Relaxed structures from a DFT study of interstitial H at the 1/2⟨110⟩ 60° dislocation in Cu (Fm-3m)

They can include metastable forms and reference structures, such as a clean host or a free molecule. Learned potentials proposed many of the starting structures, and made any amorphous part.

The defect in the dipole's cell (Cu630H), relaxed in PBEsol with the first 426 atoms held:
631
Lattice="38.3183 0 -0.6299 1.134 24.7042 0.6525 0 0 7.559" pbc="T T T"
Cu 37.302 9.267 -0.253
Cu 34.447 11.239 -0.177
Cu 21.376 4.965 -0.121
Cu 16.905 5.121 -0.135
Cu 22.924 6.986 -0.073
Cu 27.272 6.958 -0.053
Cu 31.613 7.018 -0.056
Cu 18.603 7.118 -0.092
Cu 35.933 7.139 -0.117
Cu 33.022 9.123 -0.106
Cu 36.321 1.027 0.007
Cu 33.232 2.956 -0.027
Cu 37.722 3.107 0.033
Cu 30.205 4.933 -0.049
Cu 34.618 5.036 -0.019
Cu 24.434 9.028 -0.037
Cu 28.729 9.04 -0.048
Cu 20.152 9.137 -0.045
Cu 1.882 7.311 0.271
Cu 36.044 23.65 0.636
Cu 2.519 1.179 0.718
Cu 0.779 5.183 0.729
Cu 37.773 19.651 0.664
Cu 39.147 21.733 0.676
Cu 3.948 3.23 0.837
Cu 36.519 17.538 0.844
Cu 7.054 1.239 0.867
Cu 38.01 13.446 0.908
Cu 16.083 1.089 0.986
Cu 11.574 1.232 0.953
Cu 8.514 3.272 1.002
Cu 5.376 5.264 1.049
Cu 36.582 11.314 0.997
Cu 35.155 15.408 1.004
Cu 17.604 3.058 1.067
Cu 13.071 3.241 1.051
Cu 19.151 5.034 1.129
Cu 14.624 5.216 1.125
Cu 9.965 5.306 1.124
Cu 38.073 7.225 1.056
Cu 35.164 9.186 1.094
Cu 33.741 13.292 1.095
Cu 34.068 0.947 1.237
Cu 31.001 2.902 1.207
Cu 28.002 4.907 1.194
Cu 32.408 4.977 1.225
Cu 20.756 7.04 1.176
Cu 25.098 6.959 1.198
Cu 29.444 6.98 1.209
Cu 33.777 7.071 1.185
Cu 16.478 7.215 1.163
Cu 8.213 7.37 1.197
Cu 12.332 7.409 1.169
Cu 26.582 9.021 1.222
Cu 22.288 9.067 1.22
Cu 30.876 9.075 1.191
Cu 18.027 9.23 1.212
Cu 13.807 9.441 1.219
Cu 9.595 9.493 1.25
Cu 32.311 11.181 1.15
Cu 35.471 3.026 1.258
Cu 36.843 5.107 1.274
Cu 5.38 9.435 1.33
Cu 19.519 11.247 1.256
Cu 6.79 11.538 1.327
Cu 15.279 11.455 1.26
Cu 11.032 11.574 1.276
Cu 16.753 13.47 1.3
Cu 8.23 13.638 1.325
Cu 12.496 13.624 1.302
Cu 9.696 15.72 1.333
Cu 13.987 15.659 1.337
Cu 6.839 17.767 1.347
Cu 3.883 19.775 1.335
Cu 2.234 23.81 1.326
Cu 4.005 7.338 1.35
Cu 2.533 11.462 1.442
Cu 3.964 13.57 1.393
Cu 1.111 15.571 1.445
Cu 5.401 15.675 1.358
Cu 2.503 17.683 1.365
Cu 15.524 17.684 1.382
Cu 11.186 17.778 1.36
Cu 8.288 19.837 1.367
Cu 12.703 19.811 1.406
Cu 5.296 21.849 1.355
Cu 9.753 21.882 1.421
Cu 6.732 23.905 1.412
Cu 1.119 9.351 1.524
Cu 14.21 21.822 1.469
Cu 15.713 23.815 1.548
Cu 11.227 23.913 1.505
Cu 0.26 1.11 1.93
Cu 35.528 19.575 1.856
Cu 36.899 21.653 1.904
Cu 38.3 23.733 1.927
Cu 1.669 3.186 1.986
Cu 38.663 17.619 2.031
Cu 4.785 1.219 2.052
Cu 9.318 1.248 2.18
Cu 13.827 1.177 2.232
Cu 6.231 3.251 2.2
Cu 3.078 5.236 2.17
Cu 38.716 11.397 2.162
Cu 37.29 15.494 2.156
Cu 15.343 3.156 2.32
Cu 10.794 3.279 2.294
Cu 37.302 9.267 2.267
Cu 34.447 11.239 2.343
Cu 35.876 13.363 2.262
Cu 21.376 4.965 2.399
Cu 16.905 5.121 2.384
Cu 7.662 5.286 2.365
Cu 12.299 5.29 2.387
Cu 22.924 6.986 2.447
Cu 18.603 7.118 2.427
Cu 35.933 7.139 2.403
Cu 14.389 7.326 2.424
Cu 10.282 7.41 2.438
Cu 33.022 9.123 2.414
Cu 36.321 1.027 2.526
Cu 33.232 2.956 2.492
Cu 30.205 4.933 2.47
Cu 34.618 5.036 2.501
Cu 27.272 6.958 2.466
Cu 31.613 7.018 2.463
Cu 6.117 7.343 2.503
Cu 24.434 9.028 2.483
Cu 28.729 9.04 2.472
Cu 20.152 9.137 2.475
Cu 15.915 9.339 2.473
Cu 7.49 9.461 2.54
Cu 11.7 9.499 2.49
Cu 17.398 11.351 2.517
Cu 13.156 11.537 2.525
Cu 37.722 3.107 2.552
Cu 4.665 11.505 2.634
Cu 8.911 11.566 2.556
Cu 6.098 13.609 2.611
Cu 10.362 13.648 2.569
Cu 14.627 13.561 2.56
Cu 16.121 15.583 2.602
Cu 7.548 15.706 2.6
Cu 11.843 15.705 2.593
Cu 4.669 17.732 2.61
Cu 13.359 17.744 2.632
Cu 9.011 17.784 2.611
Cu 1.675 19.72 2.579
Cu 6.086 19.815 2.609
Cu 10.493 19.836 2.647
Cu 3.066 21.799 2.589
Cu 7.524 21.876 2.647
Cu 4.482 23.87 2.623
Cu 3.256 9.406 2.669
Cu 1.828 13.517 2.715
Cu 3.254 15.63 2.651
Cu 14.919 19.76 2.68
Cu 11.98 21.866 2.709
Cu 8.982 23.918 2.724
Cu 1.882 7.311 2.79
Cu 13.468 23.881 2.791
Cu 2.519 1.179 3.238
Cu 0.779 5.183 3.249
Cu 37.773 19.651 3.183
Cu 39.147 21.733 3.195
Cu 36.044 23.65 3.156
Cu 7.054 1.239 3.387
Cu 3.948 3.23 3.357
Cu 38.01 13.446 3.427
Cu 36.519 17.538 3.364
Cu 16.083 1.089 3.505
Cu 11.574 1.232 3.472
Cu 8.514 3.272 3.521
Cu 36.582 11.314 3.517
Cu 35.155 15.408 3.524
Cu 17.604 3.058 3.587
Cu 13.071 3.241 3.571
Cu 19.151 5.034 3.649
Cu 14.624 5.216 3.644
Cu 5.376 5.264 3.569
Cu 9.965 5.306 3.644
Cu 38.073 7.225 3.576
Cu 35.164 9.186 3.614
Cu 33.741 13.292 3.615
Cu 31.001 2.902 3.727
Cu 28.002 4.907 3.713
Cu 32.408 4.977 3.744
Cu 20.756 7.04 3.696
Cu 25.098 6.959 3.718
Cu 29.444 6.98 3.729
Cu 33.777 7.071 3.705
Cu 16.478 7.215 3.683
Cu 8.213 7.37 3.717
Cu 12.332 7.409 3.689
Cu 26.582 9.021 3.741
Cu 22.288 9.067 3.739
Cu 30.876 9.075 3.711
Cu 18.027 9.23 3.732
Cu 13.807 9.441 3.739
Cu 32.311 11.181 3.669
Cu 34.068 0.947 3.757
Cu 35.471 3.026 3.777
Cu 36.843 5.107 3.793
Cu 5.38 9.435 3.849
Cu 9.595 9.493 3.769
Cu 19.519 11.247 3.776
Cu 6.79 11.538 3.847
Cu 15.279 11.455 3.779
Cu 11.032 11.574 3.796
Cu 16.753 13.47 3.819
Cu 8.23 13.638 3.844
Cu 12.496 13.624 3.822
Cu 2.234 23.81 3.846
Cu 4.005 7.338 3.87
Cu 3.964 13.57 3.913
Cu 5.401 15.675 3.878
Cu 9.696 15.72 3.853
Cu 13.987 15.659 3.857
Cu 2.503 17.683 3.885
Cu 15.524 17.684 3.902
Cu 6.839 17.767 3.866
Cu 11.186 17.778 3.88
Cu 3.883 19.775 3.854
Cu 8.288 19.837 3.887
Cu 12.703 19.811 3.925
Cu 5.296 21.849 3.875
Cu 9.753 21.882 3.941
Cu 6.732 23.905 3.932
Cu 1.119 9.351 4.043
Cu 2.533 11.462 3.961
Cu 1.111 15.571 3.965
Cu 14.21 21.822 3.989
Cu 11.227 23.913 4.024
Cu 15.713 23.815 4.068
Cu 0.26 1.11 4.449
Cu 35.528 19.575 4.376
Cu 36.899 21.653 4.424
Cu 38.3 23.733 4.447
Cu 1.669 3.186 4.505
Cu 38.663 17.619 4.55
Cu 4.785 1.219 4.571
Cu 9.318 1.248 4.7
Cu 6.231 3.251 4.719
Cu 3.078 5.236 4.69
Cu 38.716 11.397 4.681
Cu 37.29 15.494 4.676
Cu 13.827 1.177 4.751
Cu 15.343 3.156 4.84
Cu 10.794 3.279 4.814
Cu 37.302 9.267 4.786
Cu 35.876 13.363 4.781
Cu 21.376 4.965 4.919
Cu 16.905 5.121 4.904
Cu 7.662 5.286 4.885
Cu 12.299 5.29 4.907
Cu 18.603 7.118 4.947
Cu 35.933 7.139 4.922
Cu 14.389 7.326 4.943
Cu 33.022 9.123 4.934
Cu 34.447 11.239 4.862
Cu 36.321 1.027 5.046
Cu 33.232 2.956 5.012
Cu 30.205 4.933 4.99
Cu 34.618 5.036 5.02
Cu 22.924 6.986 4.966
Cu 27.272 6.958 4.986
Cu 31.613 7.018 4.983
Cu 6.117 7.343 5.022
Cu 10.282 7.41 4.958
Cu 24.434 9.028 5.003
Cu 28.729 9.04 4.992
Cu 20.152 9.137 4.994
Cu 15.915 9.339 4.992
Cu 11.7 9.499 5.01
Cu 17.398 11.351 5.037
Cu 13.156 11.537 5.045
Cu 37.722 3.107 5.072
Cu 7.49 9.461 5.06
Cu 8.911 11.566 5.076
Cu 6.098 13.609 5.131
Cu 10.362 13.648 5.089
Cu 14.627 13.561 5.08
Cu 16.121 15.583 5.122
Cu 7.548 15.706 5.12
Cu 11.843 15.705 5.113
Cu 4.669 17.732 5.129
Cu 9.011 17.784 5.13
Cu 1.675 19.72 5.099
Cu 6.086 19.815 5.129
Cu 3.066 21.799 5.109
Cu 4.482 23.87 5.142
Cu 3.256 9.406 5.188
Cu 4.665 11.505 5.153
Cu 1.828 13.517 5.234
Cu 3.254 15.63 5.17
Cu 13.359 17.744 5.151
Cu 10.493 19.836 5.167
Cu 14.919 19.76 5.199
Cu 7.524 21.876 5.167
Cu 11.98 21.866 5.229
Cu 8.982 23.918 5.244
Cu 1.882 7.311 5.31
Cu 13.468 23.881 5.311
Cu 37.773 19.651 5.703
Cu 39.147 21.733 5.715
Cu 36.044 23.65 5.675
Cu 2.519 1.179 5.758
Cu 0.779 5.183 5.768
Cu 7.054 1.239 5.907
Cu 3.948 3.23 5.877
Cu 38.01 13.446 5.947
Cu 36.519 17.538 5.883
Cu 16.083 1.089 6.025
Cu 11.574 1.232 5.992
Cu 8.514 3.272 6.041
Cu 36.582 11.314 6.036
Cu 35.155 15.408 6.043
Cu 17.604 3.058 6.107
Cu 13.071 3.241 6.09
Cu 5.376 5.264 6.088
Cu 38.073 7.225 6.096
Cu 35.164 9.186 6.133
Cu 33.741 13.292 6.134
Cu 31.001 2.902 6.247
Cu 28.002 4.907 6.233
Cu 19.151 5.034 6.168
Cu 14.624 5.216 6.164
Cu 9.965 5.306 6.164
Cu 20.756 7.04 6.215
Cu 25.098 6.959 6.237
Cu 29.444 6.98 6.249
Cu 33.777 7.071 6.224
Cu 16.478 7.215 6.202
Cu 8.213 7.37 6.236
Cu 12.332 7.409 6.209
Cu 30.876 9.075 6.231
Cu 32.311 11.181 6.189
Cu 34.068 0.947 6.277
Cu 35.471 3.026 6.297
Cu 32.408 4.977 6.264
Cu 36.843 5.107 6.313
Cu 26.582 9.021 6.261
Cu 22.288 9.067 6.259
Cu 18.027 9.23 6.251
Cu 13.807 9.441 6.258
Cu 9.595 9.493 6.289
Cu 19.519 11.247 6.296
Cu 15.279 11.455 6.299
Cu 11.032 11.574 6.316
Cu 16.753 13.47 6.339
Cu 12.496 13.624 6.342
Cu 4.005 7.338 6.389
Cu 5.38 9.435 6.369
Cu 6.79 11.538 6.367
Cu 3.964 13.57 6.433
Cu 8.23 13.638 6.364
Cu 5.401 15.675 6.397
Cu 9.696 15.72 6.373
Cu 13.987 15.659 6.377
Cu 2.503 17.683 6.404
Cu 15.524 17.684 6.422
Cu 6.839 17.767 6.386
Cu 11.186 17.778 6.4
Cu 3.883 19.775 6.374
Cu 8.288 19.837 6.406
Cu 12.703 19.811 6.445
Cu 5.296 21.849 6.395
Cu 2.234 23.81 6.365
Cu 2.533 11.462 6.481
Cu 1.111 15.571 6.484
Cu 14.21 21.822 6.509
Cu 9.753 21.882 6.461
Cu 6.732 23.905 6.452
Cu 11.227 23.913 6.544
Cu 1.119 9.351 6.563
Cu 15.713 23.815 6.588
Cu 35.528 19.575 6.895
Cu 36.899 21.653 6.944
Cu 0.26 1.11 6.969
Cu 1.669 3.186 7.025
Cu 38.3 23.733 6.966
Cu 4.785 1.219 7.091
Cu 38.663 17.619 7.07
Cu 9.318 1.248 7.22
Cu 6.231 3.251 7.239
Cu 3.078 5.236 7.209
Cu 38.716 11.397 7.201
Cu 37.29 15.494 7.196
Cu 13.827 1.177 7.271
Cu 10.794 3.279 7.334
Cu 35.876 13.363 7.301
Cu 15.343 3.156 7.359
Cu 7.662 5.286 7.405
Cu 12.299 5.29 7.426
Cu 6.117 7.343 7.542
Cu 14.389 7.326 7.463
Cu 10.282 7.41 7.478
Cu 15.915 9.339 7.512
Cu 11.7 9.499 7.53
Cu 7.49 9.461 7.58
Cu 17.398 11.351 7.556
Cu 13.156 11.537 7.565
Cu 8.911 11.566 7.595
Cu 10.362 13.648 7.61
Cu 14.627 13.561 7.599
Cu 16.121 15.583 7.641
Cu 7.548 15.706 7.64
Cu 11.843 15.705 7.633
Cu 4.669 17.732 7.649
Cu 1.675 19.72 7.619
Cu 6.086 19.815 7.648
Cu 3.066 21.799 7.628
Cu 3.256 9.406 7.708
Cu 4.665 11.505 7.673
Cu 6.098 13.609 7.651
Cu 3.254 15.63 7.69
Cu 13.359 17.744 7.671
Cu 9.011 17.784 7.651
Cu 10.493 19.836 7.686
Cu 14.919 19.76 7.72
Cu 7.524 21.876 7.688
Cu 11.98 21.866 7.75
Cu 4.482 23.87 7.662
Cu 1.828 13.517 7.754
Cu 8.982 23.918 7.763
Cu 13.468 23.881 7.83
Cu 18.337 0.995 -0.263
Cu 27.316 0.822 -0.156
Cu 22.831 0.851 -0.229
Cu 19.851 2.972 -0.184
Cu 31.821 0.885 -0.056
Cu 24.317 2.868 -0.146
Cu 28.771 2.868 -0.083
Cu 25.798 4.902 -0.086
Cu 30.177 11.138 -0.064
Cu 31.609 13.243 -0.092
Cu 25.912 11.088 -0.016
Cu 21.645 11.161 -0.004
Cu 23.116 13.187 0.03
Cu 27.363 13.173 -0.006
Cu 28.784 15.282 0.004
Cu 30.164 17.394 0.028
Cu 24.573 15.224 0.062
Cu 20.358 15.385 0.083
Cu 25.993 17.309 0.106
Cu 21.887 17.407 0.132
Cu 23.799 19.409 0.175
Cu 28.69 19.46 0.198
H 25.444 19.787 0.158
Cu 25.492 21.475 0.274
Cu 22.469 23.553 0.328
Cu 33.245 19.516 0.436
Cu 30.091 21.5 0.381
Cu 26.981 23.488 0.388
Cu 31.527 23.533 0.526
Cu 34.64 21.573 0.59
Cu 20.587 0.911 1.011
Cu 25.072 0.822 1.061
Cu 22.088 2.907 1.091
Cu 26.544 2.857 1.143
Cu 29.571 0.844 1.157
Cu 23.59 4.921 1.155
Cu 28.045 11.105 1.226
Cu 29.483 13.207 1.219
Cu 30.895 15.308 1.209
Cu 32.272 17.402 1.164
Cu 23.777 11.104 1.253
Cu 25.242 13.155 1.276
Cu 20.991 13.264 1.296
Cu 26.679 15.241 1.3
Cu 22.461 15.277 1.335
Cu 18.245 15.486 1.345
Cu 28.064 17.375 1.345
Cu 23.938 17.295 1.388
Cu 19.794 17.503 1.393
Cu 21.62 19.512 1.447
Cu 17.136 19.687 1.43
Cu 26.42 19.417 1.476
Cu 30.95 19.482 1.533
Cu 23.2 21.493 1.521
Cu 18.688 21.664 1.493
Cu 27.814 21.482 1.575
Cu 24.722 23.497 1.612
Cu 20.214 23.635 1.573
Cu 29.257 23.51 1.708
Cu 32.367 21.52 1.751
Cu 33.787 23.578 1.853
Cu 34.393 17.446 2.241
Cu 22.83 0.849 2.289
Cu 18.337 0.996 2.256
Cu 19.851 2.973 2.336
Cu 27.318 0.822 2.364
Cu 24.317 2.867 2.374
Cu 28.772 2.868 2.436
Cu 25.798 4.901 2.434
Cu 31.609 13.242 2.427
Cu 33.021 15.343 2.38
Cu 31.819 0.884 2.463
Cu 25.913 11.087 2.503
Cu 30.177 11.138 2.456
Cu 21.645 11.161 2.516
Cu 23.115 13.187 2.55
Cu 27.363 13.173 2.513
Cu 28.783 15.283 2.523
Cu 30.162 17.397 2.549
Cu 18.873 13.366 2.559
Cu 24.573 15.221 2.583
Cu 20.356 15.38 2.603
Cu 25.987 17.313 2.63
Cu 21.881 17.397 2.652
Cu 17.673 17.601 2.65
Cu 23.987 19.433 2.695
Cu 28.669 19.458 2.719
Cu 19.374 19.6 2.696
Cu 16.444 21.752 2.743
Cu 25.503 21.456 2.798
Cu 20.941 21.573 2.764
Cu 17.961 23.729 2.821
Cu 30.084 21.495 2.903
Cu 26.983 23.488 2.909
Cu 22.466 23.553 2.85
Cu 33.244 19.515 2.956
Cu 31.522 23.53 3.046
Cu 34.64 21.573 3.11
Cu 20.585 0.914 3.53
Cu 25.071 0.82 3.581
Cu 22.088 2.906 3.611
Cu 29.567 0.84 3.677
Cu 26.544 2.855 3.662
Cu 23.59 4.921 3.674
Cu 28.045 11.105 3.745
Cu 29.483 13.208 3.738
Cu 30.896 15.308 3.728
Cu 32.272 17.402 3.683
Cu 23.777 11.104 3.773
Cu 25.242 13.153 3.796
Cu 20.992 13.265 3.816
Cu 26.68 15.24 3.819
Cu 22.463 15.282 3.855
Cu 18.245 15.487 3.864
Cu 23.937 17.313 3.902
Cu 28.062 17.374 3.864
Cu 19.795 17.504 3.913
Cu 26.345 19.423 3.947
Cu 17.138 19.687 3.95
Cu 21.66 19.511 3.954
Cu 23.223 21.487 4.03
Cu 18.685 21.666 4.013
Cu 30.946 19.481 4.051
Cu 27.791 21.462 4.092
Cu 24.722 23.503 4.131
Cu 20.211 23.638 4.093
Cu 29.247 23.501 4.228
Cu 32.368 21.518 4.27
Cu 33.787 23.577 4.372
Cu 22.831 0.85 4.811
Cu 18.337 0.996 4.777
Cu 34.393 17.446 4.76
Cu 27.316 0.821 4.884
Cu 24.317 2.868 4.892
Cu 19.851 2.973 4.856
Cu 31.609 13.242 4.947
Cu 33.021 15.343 4.9
Cu 31.819 0.884 4.982
Cu 28.771 2.868 4.956
Cu 25.798 4.901 4.953
Cu 25.912 11.086 5.024
Cu 30.177 11.138 4.975
Cu 21.645 11.161 5.035
Cu 27.363 13.172 5.033
Cu 28.783 15.283 5.043
Cu 23.115 13.188 5.068
Cu 18.873 13.366 5.079
Cu 24.573 15.224 5.099
Cu 20.356 15.38 5.122
Cu 25.987 17.314 5.147
Cu 30.162 17.395 5.067
Cu 21.88 17.397 5.17
Cu 17.673 17.601 5.17
Cu 23.99 19.433 5.204
Cu 28.678 19.457 5.232
Cu 19.376 19.601 5.212
Cu 25.505 21.456 5.3
Cu 20.942 21.575 5.274
Cu 16.444 21.753 5.263
Cu 17.96 23.729 5.342
Cu 30.089 21.495 5.42
Cu 26.981 23.488 5.429
Cu 22.466 23.557 5.365
Cu 33.245 19.515 5.475
Cu 34.641 21.573 5.629
Cu 31.524 23.53 5.565
Cu 25.072 0.824 6.1
Cu 20.587 0.911 6.05
Cu 22.088 2.907 6.131
Cu 29.57 0.844 6.197
Cu 26.544 2.857 6.182
Cu 23.591 4.921 6.194
Cu 30.895 15.308 6.247
Cu 32.273 17.401 6.202
Cu 23.777 11.105 6.292
Cu 28.045 11.104 6.265
Cu 25.242 13.156 6.315
Cu 29.483 13.207 6.258
Cu 20.991 13.263 6.335
Cu 26.679 15.24 6.337
Cu 22.461 15.278 6.375
Cu 18.245 15.487 6.384
Cu 23.937 17.299 6.416
Cu 28.066 17.373 6.384
Cu 19.794 17.503 6.433
Cu 26.433 19.411 6.414
Cu 21.623 19.512 6.461
Cu 17.137 19.687 6.469
Cu 23.202 21.498 6.537
Cu 18.689 21.664 6.531
Cu 30.953 19.481 6.571
Cu 27.817 21.481 6.608
Cu 24.722 23.5 6.649
Cu 20.214 23.636 6.613
Cu 29.256 23.51 6.748
Cu 32.369 21.52 6.79
Cu 33.788 23.578 6.891
Cu 34.393 17.446 7.28
Cu 33.021 15.343 7.42
Cu 18.874 13.367 7.598
Cu 17.672 17.6 7.69
Cu 19.368 19.599 7.733
Cu 20.942 21.571 7.798
Cu 16.445 21.752 7.783
Cu 17.961 23.729 7.861

The defect in the perfect supercell (Cu243H), relaxed in PBEsol with the first 33 atoms held:
244
Lattice="19.6389 0 1.2598 10.9105 18.5157 1.2598 0 0 7.559" pbc="T T T"
Cu 9.456 4.115 1.26
Cu 6.546 6.172 1.26
Cu 15.275 6.172 1.26
Cu 10.183 2.057 2.52
Cu 7.274 4.115 2.52
Cu 11.638 4.115 2.52
Cu 4.364 6.172 2.52
Cu 18.912 8.229 2.52
Cu 23.276 8.229 2.52
Cu 20.366 10.287 2.52
Cu 9.456 4.115 3.78
Cu 6.546 6.172 3.78
Cu 15.275 6.172 3.78
Cu 21.094 8.229 3.78
Cu 10.183 2.057 5.039
Cu 7.274 4.115 5.039
Cu 11.638 4.115 5.039
Cu 4.364 6.172 5.039
Cu 18.912 8.229 5.039
Cu 23.276 8.229 5.039
Cu 20.366 10.287 5.039
Cu 9.456 4.115 6.299
Cu 6.546 6.172 6.299
Cu 15.275 6.172 6.299
Cu 21.094 8.229 6.299
Cu 10.183 2.057 7.559
Cu 7.274 4.115 7.559
Cu 11.638 4.115 7.559
Cu 4.364 6.172 7.559
Cu 18.912 8.229 7.559
Cu 23.276 8.229 7.559
Cu 20.366 10.287 7.559
Cu 21.094 8.229 8.819
Cu 2.186 0.005 1.26
Cu 6.55 0.001 1.261
Cu 10.91 0 1.26
Cu 15.272 0.002 1.261
Cu 19.638 0.021 1.261
Cu 3.638 2.059 1.26
Cu 8.002 2.058 1.26
Cu 12.364 2.058 1.26
Cu 16.728 2.062 1.26
Cu 5.092 4.115 1.26
Cu 13.82 4.115 1.26
Cu 10.91 6.171 1.26
Cu 7.999 8.227 1.26
Cu 12.366 8.225 1.26
Cu 9.454 10.279 1.261
Cu 13.821 10.282 1.261
Cu 10.911 12.325 1.262
Cu 12.398 14.377 1.261
H 10.909 15.43 1.262
Cu 4.366 0 2.521
Cu 8.73 0 2.52
Cu 13.091 0.001 2.52
Cu 17.453 0.008 2.523
Cu 1.455 2.059 2.52
Cu 5.82 2.058 2.52
Cu 14.547 2.059 2.52
Cu 18.91 2.066 2.521
Cu 2.91 4.115 2.52
Cu 16.002 4.117 2.52
Cu 20.367 4.118 2.521
Cu 8.728 6.171 2.52
Cu 13.093 6.171 2.52
Cu 17.457 6.174 2.52
Cu 21.822 6.173 2.52
Cu 5.819 8.229 2.52
Cu 10.183 8.226 2.521
Cu 14.548 8.227 2.52
Cu 7.273 10.286 2.52
Cu 11.639 10.278 2.522
Cu 16.003 10.286 2.52
Cu 24.728 10.285 2.52
Cu 8.724 12.339 2.521
Cu 13.095 12.336 2.523
Cu 17.458 12.344 2.52
Cu 21.819 12.343 2.52
Cu 26.178 12.34 2.521
Cu 10.165 14.378 2.548
Cu 14.555 14.402 2.523
Cu 18.914 14.402 2.52
Cu 23.271 14.4 2.52
Cu 27.621 14.396 2.521
Cu 11.655 16.482 2.548
Cu 16.011 16.46 2.521
Cu 20.366 16.459 2.521
Cu 24.725 16.458 2.52
Cu 29.06 16.484 2.522
Cu 2.182 0 3.78
Cu 6.548 0 3.78
Cu 10.91 0 3.78
Cu 15.27 0.003 3.78
Cu 19.634 0.007 3.782
Cu 3.636 2.057 3.78
Cu 8.001 2.058 3.78
Cu 12.365 2.057 3.78
Cu 16.727 2.062 3.779
Cu 5.092 4.114 3.78
Cu 13.82 4.115 3.78
Cu 18.183 4.119 3.78
Cu 10.911 6.171 3.78
Cu 19.639 6.173 3.78
Cu 8.001 8.229 3.78
Cu 12.366 8.226 3.781
Cu 16.73 8.229 3.78
Cu 9.456 10.285 3.781
Cu 13.822 10.282 3.779
Cu 18.184 10.287 3.78
Cu 22.547 10.286 3.78
Cu 10.914 12.338 3.782
Cu 15.278 12.341 3.78
Cu 19.639 12.344 3.78
Cu 24 12.342 3.78
Cu 12.377 14.393 3.791
Cu 16.734 14.401 3.78
Cu 21.092 14.401 3.78
Cu 25.449 14.4 3.782
Cu 13.827 16.456 3.782
Cu 18.187 16.459 3.781
Cu 22.546 16.458 3.78
Cu 26.904 16.459 3.783
Cu 4.366 0 5.04
Cu 8.73 0 5.04
Cu 13.09 0 5.04
Cu 17.449 0.01 5.04
Cu 1.454 2.059 5.039
Cu 5.819 2.058 5.039
Cu 14.546 2.059 5.04
Cu 18.911 2.062 5.04
Cu 2.91 4.115 5.039
Cu 16.002 4.116 5.04
Cu 20.366 4.117 5.04
Cu 8.728 6.172 5.04
Cu 13.093 6.17 5.04
Cu 17.456 6.174 5.04
Cu 21.821 6.172 5.039
Cu 5.819 8.23 5.04
Cu 10.183 8.227 5.04
Cu 14.548 8.228 5.04
Cu 7.274 10.287 5.04
Cu 11.638 10.283 5.041
Cu 16.003 10.286 5.04
Cu 24.73 10.286 5.04
Cu 8.728 12.344 5.041
Cu 13.1 12.334 5.041
Cu 17.459 12.344 5.04
Cu 21.819 12.344 5.04
Cu 26.183 12.344 5.04
Cu 10.184 14.403 5.041
Cu 14.558 14.397 5.041
Cu 18.912 14.401 5.04
Cu 23.272 14.401 5.041
Cu 27.633 14.404 5.042
Cu 11.636 16.457 5.041
Cu 16.005 16.458 5.04
Cu 20.368 16.459 5.04
Cu 24.725 16.459 5.039
Cu 29.082 16.468 5.05
Cu 2.186 0.006 6.3
Cu 6.549 0.002 6.299
Cu 10.91 0 6.3
Cu 15.27 0.003 6.301
Cu 19.634 0.007 6.299
Cu 3.638 2.059 6.3
Cu 8.002 2.058 6.299
Cu 12.365 2.058 6.3
Cu 16.727 2.062 6.301
Cu 5.092 4.115 6.299
Cu 13.82 4.115 6.3
Cu 18.183 4.119 6.299
Cu 10.911 6.171 6.299
Cu 19.639 6.173 6.299
Cu 8.001 8.229 6.3
Cu 12.366 8.226 6.299
Cu 16.73 8.23 6.3
Cu 9.455 10.285 6.3
Cu 13.822 10.282 6.301
Cu 18.184 10.286 6.3
Cu 22.548 10.286 6.299
Cu 10.914 12.337 6.3
Cu 15.278 12.341 6.301
Cu 19.639 12.344 6.299
Cu 24.001 12.344 6.3
Cu 12.376 14.393 6.292
Cu 16.734 14.4 6.301
Cu 21.092 14.401 6.3
Cu 25.454 14.402 6.3
Cu 13.826 16.456 6.299
Cu 18.187 16.459 6.299
Cu 22.547 16.458 6.3
Cu 26.901 16.463 6.301
Cu 10.166 14.377 7.534
Cu 11.654 16.483 7.534
Cu 4.371 0.004 7.559
Cu 8.73 0.001 7.559
Cu 13.091 0 7.56
Cu 17.453 0.008 7.558
Cu 1.457 2.065 7.56
Cu 5.821 2.059 7.559
Cu 14.546 2.059 7.56
Cu 18.911 2.067 7.559
Cu 2.911 4.117 7.559
Cu 16.002 4.117 7.56
Cu 20.367 4.118 7.559
Cu 8.728 6.171 7.559
Cu 13.093 6.171 7.559
Cu 17.457 6.174 7.559
Cu 21.821 6.173 7.559
Cu 5.819 8.229 7.559
Cu 10.183 8.226 7.559
Cu 14.548 8.227 7.56
Cu 7.272 10.286 7.559
Cu 11.639 10.278 7.559
Cu 16.003 10.285 7.56
Cu 24.73 10.287 7.559
Cu 8.724 12.339 7.561
Cu 13.096 12.337 7.559
Cu 17.458 12.343 7.56
Cu 21.819 12.343 7.559
Cu 26.183 12.344 7.559
Cu 14.555 14.401 7.559
Cu 18.913 14.401 7.56
Cu 23.272 14.401 7.558
Cu 27.631 14.404 7.56
Cu 16.011 16.46 7.559
Cu 20.367 16.459 7.559
Cu 24.725 16.459 7.561
Cu 29.082 16.467 7.552
Cu 18.184 4.119 8.819
Cu 19.639 6.173 8.819
Cu 16.73 8.229 8.819
Cu 18.185 10.286 8.819
Cu 22.547 10.286 8.819
Cu 15.277 12.343 8.82
Cu 19.639 12.344 8.819
Cu 24 12.343 8.819
Cu 16.734 14.402 8.82
Cu 21.093 14.401 8.819
Cu 25.448 14.4 8.819
Cu 13.839 16.466 8.819
Cu 18.188 16.46 8.819
Cu 22.546 16.458 8.82
Cu 26.904 16.458 8.818
